Relaxed surfaces of NiCoGe (P63/mmc)

Miller indices refer to the conventional cell with roughly a = 3.9 Å, c = 5.0 Å. A slab's termination, or an adsorbate's site, needn't be the most stable one. Unless it was free, the lattice is the bulk crystal's, which may come from another functional.

A (0001) slab (12 Co, 12 Ge and 12 Ni atoms), relaxed in r2SCAN with the first 14 atoms held:
36
Lattice="4.0618 0 0 0 6.8249 0 0 0 28.9668" pbc="T T F"
Ni 0 0 11.992
Ni 2.031 3.412 11.992
Co 2.031 1.096 13.238
Ge 0 2.208 13.238
Co 0 4.508 13.238
Ge 2.031 5.62 13.238
Ni 0 0 14.483
Ni 2.031 3.412 14.483
Ge 2.031 1.205 15.729
Co 0 2.317 15.729
Ge 0 4.617 15.729
Co 2.031 5.729 15.729
Ni 0 0 16.975
Ni 2.031 3.412 16.975
Ni 2.031 3.159 7.318
Ge 0 1.783 7.74
Ge 2.031 5.499 8.133
Co 0 4.13 8.354
Co 2.031 0.96 8.621
Ni 0 6.486 9.31
Ni 2.031 3.376 9.591
Co 0 2.096 10.189
Co 2.031 5.705 10.63
Ge 0 4.458 10.792
Ge 2.031 1.171 10.926
Ge 0 2.242 18.04
Ge 2.031 5.779 18.174
Co 0 4.533 18.337
Co 2.031 1.316 18.777
Ni 0 0.036 19.376
Ni 2.031 3.752 19.657
Co 0 2.453 20.346
Co 2.031 6.107 20.613
Ge 0 4.739 20.834
Ge 2.031 1.63 21.227
Ni 0 0.254 21.648

A (0001) slab (12 Co, 12 Ge and 12 Ni atoms), relaxed in r2SCAN with the first 12 atoms held:
36
Lattice="4.0618 0 0 0 6.8249 0 0 0 27.7212" pbc="T T F"
Ge 2.031 1.205 11.992
Co 0 2.317 11.992
Ge 0 4.617 11.992
Co 2.031 5.729 11.992
Ni 0 0 13.238
Ni 2.031 3.412 13.238
Co 2.031 1.096 14.483
Ge 0 2.208 14.483
Co 0 4.508 14.483
Ge 2.031 5.62 14.483
Ni 0 0 15.729
Ni 2.031 3.412 15.729
Ge 2.031 1.272 6.827
Ge 0 4.684 6.827
Co 0 2.396 7.342
Co 2.031 5.809 7.342
Ni 0 0.065 8.05
Ni 2.031 3.478 8.05
Co 2.031 1.142 9.252
Co 0 4.554 9.252
Ge 0 2.262 9.664
Ge 2.031 5.675 9.664
Ni 0 0.003 10.655
Ni 2.031 3.416 10.655
Ge 2.031 1.141 16.849
Ge 0 4.553 16.849
Co 0 2.264 17.452
Co 2.031 5.677 17.452
Ni 2.031 3.361 18.184
Ni 0 6.773 18.184
Co 2.031 1.045 19.233
Co 0 4.458 19.233
Ge 0 2.206 20
Ge 2.031 5.618 20
Ni 2.031 3.335 20.46
Ni 0 6.748 20.46

A (11-20) slab (12 Co, 12 Ge and 12 Ni atoms), relaxed in r2SCAN with the first 12 atoms held:
36
Lattice="4.9823 0 0 0 6.8249 0 0 0 24.1744" pbc="T T F"
Co 3.737 1.096 11.072
Ge 1.246 1.205 11.072
Ni 0 3.412 11.072
Ni 2.491 3.412 11.072
Ge 3.737 5.62 11.072
Co 1.246 5.729 11.072
Ni 0 0 13.103
Ni 2.491 0 13.103
Ge 3.737 2.208 13.103
Co 1.246 2.317 13.103
Co 3.737 4.508 13.103
Ge 1.246 4.617 13.103
Ge 1.246 1.368 6.841
Ge 3.737 5.457 6.841
Co 3.737 1.009 6.917
Co 1.246 5.816 6.917
Ni 0 3.412 7.196
Ni 2.491 3.412 7.196
Ni 0 0 9.033
Ni 2.491 0 9.033
Ge 3.737 2.172 8.982
Ge 1.246 4.653 8.982
Co 1.246 2.301 9.079
Co 3.737 4.524 9.079
Co 3.737 1.111 15.096
Ni 0 3.412 15.142
Ni 2.491 3.412 15.142
Co 1.246 5.714 15.096
Ge 1.246 1.24 15.192
Ge 3.737 5.585 15.192
Ni 0 0 16.979
Ni 2.491 0 16.979
Ge 3.737 2.044 17.333
Co 1.246 2.404 17.257
Co 3.737 4.421 17.257
Ge 1.246 4.781 17.333

A (10-12) slab (12 Co, 12 Ge and 12 Ni atoms), relaxed in r2SCAN with the first 12 atoms held:
36
Lattice="4.0618 0 0 0 8.45 0 0 0 24.8003" pbc="T T F"
Co 0 7.012 11.034
Ge 2.031 2.699 11.099
Ni 2.031 0.181 11.394
Ni 0 4.406 11.394
Ge 2.031 6.114 11.69
Co 0 1.801 11.754
Co 2.031 4.256 13.046
Ge 0 8.393 13.111
Ni 2.031 1.65 13.406
Ni 0 5.875 13.406
Ge 0 3.358 13.702
Co 2.031 7.495 13.766
Ge 2.031 8.32 7.051
Ge 2.031 2.984 7.186
Co 0 4.246 7.283
Ni 0 1.454 7.383
Ni 2.031 5.73 7.386
Co 0 7.33 7.687
Co 2.031 1.409 9.016
Ge 0 5.546 9.187
Ni 0 2.852 9.43
Co 2.031 4.27 9.363
Ni 2.031 7.151 9.37
Ge 0 0.387 9.634
Ge 2.031 5.67 15.166
Co 0 1.786 15.436
Ni 2.031 3.205 15.37
Ni 0 7.356 15.43
Ge 2.031 0.511 15.614
Co 0 4.648 15.785
Co 2.031 7.175 17.112
Ni 0 0.327 17.414
Ni 2.031 4.603 17.418
Co 2.031 1.81 17.518
Ge 0 3.072 17.614
Ge 0 6.187 17.749

A (11-24) slab (20 Co, 20 Ge and 20 Ni atoms), relaxed in r2SCAN with the first 24 atoms held:
60
Lattice="6.8249 0 0 0 9.5297 0 0 0 23.576" pbc="T T F"
Ni 3.412 0.429 10.195
Co 2.317 2.811 10.195
Ge 4.617 2.811 10.195
Ni 3.412 5.194 10.195
Ge 2.208 7.576 10.195
Co 4.508 7.576 10.195
Ni 0 2.16 11.257
Ge 1.205 4.542 11.257
Co 5.729 4.542 11.257
Ni 0 6.925 11.257
Co 1.096 9.307 11.257
Ge 5.62 9.307 11.257
Ge 2.208 1.509 12.319
Co 4.508 1.509 12.319
Ni 3.412 3.891 12.319
Co 2.317 6.274 12.319
Ge 4.617 6.274 12.319
Ni 3.412 8.656 12.319
Ni 0 0.858 13.381
Co 1.096 3.24 13.381
Ge 5.62 3.24 13.381
Ni 0 5.623 13.381
Ge 1.205 8.005 13.381
Co 5.729 8.005 13.381
Ge 5.692 2.406 7.016
Ge 1.133 7.171 7.016
Ni 6.645 0.085 7.138
Ni 0.18 4.849 7.138
Co 1.186 2.217 7.275
Co 5.639 6.982 7.275
Co 4.611 4.483 7.435
Co 2.214 9.247 7.435
Ge 2.357 4.166 8.046
Ge 4.468 8.931 8.046
Ni 3.564 1.943 8.099
Ni 3.261 6.708 8.099
Ge 1.274 0.956 9.218
Co 5.757 1.073 9.167
Ni 6.773 3.484 9.152
Ge 5.551 5.72 9.218
Co 1.068 5.838 9.167
Ni 0.052 8.248 9.152
Co 2.345 0.213 14.409
Ge 4.686 0.331 14.358
Ni 3.465 2.568 14.424
Co 4.48 4.978 14.409
Ge 2.139 5.096 14.358
Ni 3.36 7.333 14.424
Ge 1.055 1.885 15.53
Ni 6.674 4.108 15.477
Ge 5.77 6.65 15.53
Ni 0.151 8.873 15.477
Co 5.626 1.569 16.141
Co 1.199 6.334 16.141
Co 2.226 3.834 16.301
Co 4.599 8.599 16.301
Ni 3.233 1.202 16.438
Ni 3.592 5.967 16.438
Ge 4.546 3.645 16.56
Ge 2.279 8.41 16.56
